Relaxed crystal structures

LiClO4 (Cmcm), relaxed in r2SCAN:
{"group": "Cmcm", "cell": {"a": 5.29, "b": 7.945, "c": 6.498}, "sites": [["Li", "4a", 0, 0, 0], ["Cl", "4c", 0, 0.351, 0.25], ["O", "8f", 0, 0.2493, 0.0676], ["O", "8g", 0.2235, 0.4581, 0.25]]}

LiClO4 (I41/amd), relaxed in r2SCAN:
{"group": "I4_1/amd", "origin": 2, "cell": {"a": 7.161, "c": 5.516}, "sites": [["Li", "4a", 0, 0.75, 0.125], ["Cl", "4b", 0, 0.25, 0.375], ["O", "16h", 0, 0.088, 0.218]]}
